Relaxed surfaces of CaSiN2 (P212121)

Miller indices refer to the conventional cell with roughly a = 5.2 Å, b = 5.2 Å, c = 7.0 Å. A slab's termination, or an adsorbate's site, needn't be the most stable one. Unless it was free, the lattice is the bulk crystal's, which may come from another functional.

A (101) slab (12 Ca, 24 N and 12 Si atoms), relaxed in r2SCAN:
48
Lattice="5.2272 0 0 0 8.7329 0 0 0 27.6395" pbc="T T F"
N 4.586 0.528 7.583
Ca 4.105 2.753 7.81
Ca 1.362 8.324 8.105
Si 4.001 0.381 9.163
N 0.354 6.238 9.214
N 2.76 1.628 9.268
Si 1.303 4.869 9.315
N 2.961 4.923 9.419
N 0.574 3.38 9.564
N 3.216 7.735 9.917
Si 3.997 6.206 10.007
Si 1.353 1.913 10.194
N 0.134 0.692 10.265
Ca 3.872 3.31 10.982
Ca 1.175 7.557 11.261
N 4.449 5.756 11.67
N 1.952 2.096 11.821
Ca 3.761 0.412 12.068
Ca 1.16 4.5 12.506
N 4.91 2.737 13.139
Si 1.084 1.688 13.285
Si 3.861 5.991 13.312
N 2.676 7.279 13.31
N 0.43 0.091 13.565
N 3.044 4.632 14.074
N 0.063 6.177 14.329
Si 1.247 7.465 14.328
Si 3.697 3.035 14.355
N 2.297 1.986 14.5
Ca 3.774 0.223 15.133
Ca 1.148 4.311 15.572
N 4.565 2.627 15.819
N 1.836 7.7 15.969
Ca 3.789 5.899 16.378
Ca 1.258 1.413 16.657
Si 3.966 2.81 17.445
N 2.747 4.031 17.374
Si 1.383 7.25 17.633
N 0.603 5.72 17.722
N 3.187 1.343 18.075
N 0.348 8.533 18.22
Si 3.917 8.587 18.325
N 0.147 3.095 18.372
N 2.968 7.217 18.425
Si 1.388 4.342 18.476
Ca 3.976 5.132 19.535
Ca 1.491 1.97 19.829
N 1.973 4.195 20.057

A (101) slab (12 Ca, 24 N and 12 Si atoms), relaxed in r2SCAN with the first 18 atoms held:
48
Lattice="5.2272 0 0 0 8.7329 0 0 0 27.3138" pbc="T T F"
Ca 3.917 3.308 11.44
Ca 1.311 7.487 11.692
N 2.054 1.902 12.125
N 4.668 5.932 12.052
Ca 3.924 0.346 12.485
Ca 1.303 4.525 12.737
N 5.045 2.703 13.496
Si 1.225 1.662 13.65
Si 4.003 6.02 13.661
N 2.796 7.284 13.655
N 0.559 0.095 14.029
N 3.173 4.628 14.33
Si 3.838 3.061 14.708
N 0.182 6.172 14.703
Si 1.389 7.436 14.697
N 2.431 2.019 14.863
Ca 3.917 0.198 15.622
Ca 1.311 4.376 15.874
Ca 1.265 2.216 7.752
N 1.696 4.504 7.808
N 4.912 0.432 7.989
Ca 1.245 7.431 8.329
Ca 3.877 4.167 8.353
Si 1.22 4.711 9.446
N 5.159 5.912 9.41
Si 4.013 0.452 9.465
N 2.779 1.711 9.465
N 0.509 3.234 10.012
N 3.157 7.797 10.177
Si 1.375 1.821 10.54
N 2.544 5.101 10.539
Si 3.876 6.249 10.507
N 0.145 0.592 10.616
N 4.652 2.949 16.271
N 2.103 7.422 16.314
Ca 3.924 5.811 16.597
Ca 1.248 1.444 17.106
Si 3.99 2.789 17.872
Si 1.402 7.148 17.889
N 2.754 4.014 18.007
N 0.141 8.302 17.99
N 3.259 1.26 18.116
N 0.561 5.641 18.126
Si 3.824 8.509 18.535
Si 1.243 4.217 18.769
N 2.834 7.212 18.92
N 0.066 3.06 18.963
Ca 3.948 5.278 19.715

A (110) slab (12 Ca, 24 N and 12 Si atoms), relaxed in r2SCAN with the first 16 atoms held:
48
Lattice="7.0069 0 0 0 7.3817 0 0 0 25.2108" pbc="T T F"
N 1.885 4.33 11.201
N 5.122 0.381 11.458
Ca 6.13 2.631 11.611
Si 2.629 2.807 11.666
Si 6.132 6.372 11.772
Ca 2.627 6.549 11.828
N 1.618 1.417 11.98
N 5.389 4.849 12.238
N 0.157 6.776 13.12
N 3.347 3.185 13.22
Si 0.875 0.947 13.502
Ca 0.876 4.476 13.451
Si 4.378 4.531 13.628
Ca 4.38 1.002 13.679
N 6.85 2.293 13.909
N 3.66 6.084 14.01
N 1.487 0.403 7.589
N 4.927 3.983 7.72
Ca 6.384 6.345 7.737
Ca 2.784 2.777 7.785
N 1.779 4.947 8.336
Si 2.324 6.55 8.27
Si 5.816 2.78 8.397
N 5.441 1.123 8.569
N 0.045 3.147 9.489
N 3.357 6.887 9.56
Ca 0.736 0.908 9.769
Si 0.891 4.629 9.821
Si 4.383 0.846 9.937
Ca 4.27 4.718 9.898
N 6.89 6.013 10.185
N 3.636 2.39 10.277
N 1.87 0.607 14.943
N 5.147 4.085 15.172
Ca 5.998 6.415 15.355
Si 2.642 6.466 15.361
Si 6.14 2.676 15.453
Ca 2.521 2.879 15.53
N 1.61 5.092 15.632
N 5.306 1.214 15.88
N 0.223 3.011 16.777
Si 0.561 4.67 16.889
N 3.502 6.716 16.875
Si 4.08 0.931 17.003
Ca 1.09 0.819 17.467
Ca 4.583 4.592 17.573
N 6.678 5.848 17.598
N 3.237 2.18 17.653

A (011) slab (12 Ca, 24 N and 12 Si atoms), relaxed in r2SCAN with the first 18 atoms held:
48
Lattice="5.2121 0 0 0 8.7419 0 0 0 27.4567" pbc="T T F"
N 3.359 3.068 11.567
N 0.753 7.871 11.7
Ca 2.763 0.398 12.161
Ca 5.055 4.765 12.155
N 3.838 6.711 13.035
Si 2.613 3.313 13.14
N 1.374 2.089 13.223
Si 5.205 7.783 13.271
N 1.853 4.845 13.502
N 4.46 0.478 13.954
N 3.98 3.234 14.234
Si 2.599 6.282 14.185
Si 0.007 2.01 14.317
N 1.232 7.354 14.421
Ca 2.449 0.558 15.302
Ca 0.157 4.925 15.296
N 3.359 6.194 15.757
N 0.753 2.255 15.89
N 0.701 4.66 7.509
Ca 0.26 2.477 7.615
Ca 2.691 5.566 7.93
N 3.918 3.54 8.921
Si 0.035 4.71 9.077
N 1.589 7.566 9.109
Si 2.559 0.169 9.27
N 1.859 1.679 9.363
N 4.135 0.11 9.813
N 4.499 6.069 9.857
Si 2.643 3.155 9.985
Si 0.089 7.571 10.073
N 1.28 4.212 10.231
Ca 0.126 1.876 10.979
Ca 2.474 6.113 11.117
Ca 5.08 7.952 16.339
Ca 2.732 3.447 16.478
N 3.886 1.111 17.226
Si 2.695 6.494 17.384
Si 0.037 2.168 17.471
N 1.529 5.213 17.643
N 1.893 7.996 17.599
N 4.465 3.644 18.094
Si 5.165 5.154 18.186
N 4.195 6.499 18.347
Si 2.641 0.613 18.379
N 1.312 1.783 18.536
Ca 0.085 8.499 19.526
Ca 2.866 2.846 19.841
N 3.307 0.663 19.948

A (100) slab (8 Ca, 16 N and 8 Si atoms), relaxed in r2SCAN with the first 12 atoms held:
32
Lattice="5.2272 0 0 0 7.0069 0 0 0 25.3023" pbc="T T F"
Ca 3.924 6.13 11.191
Si 1.225 0.875 11.341
Si 3.838 2.629 11.355
Ca 1.311 4.38 11.505
N 2.431 1.885 12.101
N 0.559 6.85 12.58
N 4.668 3.347 12.722
N 2.796 5.389 13.202
Ca 3.917 0.876 13.797
Si 1.389 6.132 13.947
Si 4.003 4.378 13.961
Ca 1.303 2.627 14.111
Ca 1.334 3.431 7.528
N 4.315 2.943 7.66
N 2.747 5.331 7.905
Ca 4.079 0.89 8.604
Si 3.945 4.256 8.668
Si 1.624 5.933 8.955
N 0.102 5.307 9.095
N 2.101 0.097 10.021
N 3.265 3.862 10.234
N 4.993 1.541 10.638
N 0.234 5.044 14.665
N 1.962 0.358 15.068
N 3.126 3.601 15.281
N 5.125 1.804 16.208
Si 3.604 2.43 16.347
Si 1.282 0.753 16.635
Ca 1.148 4.393 16.698
N 2.48 1.827 17.397
N 0.912 6.447 17.643
Ca 3.893 6.935 17.774
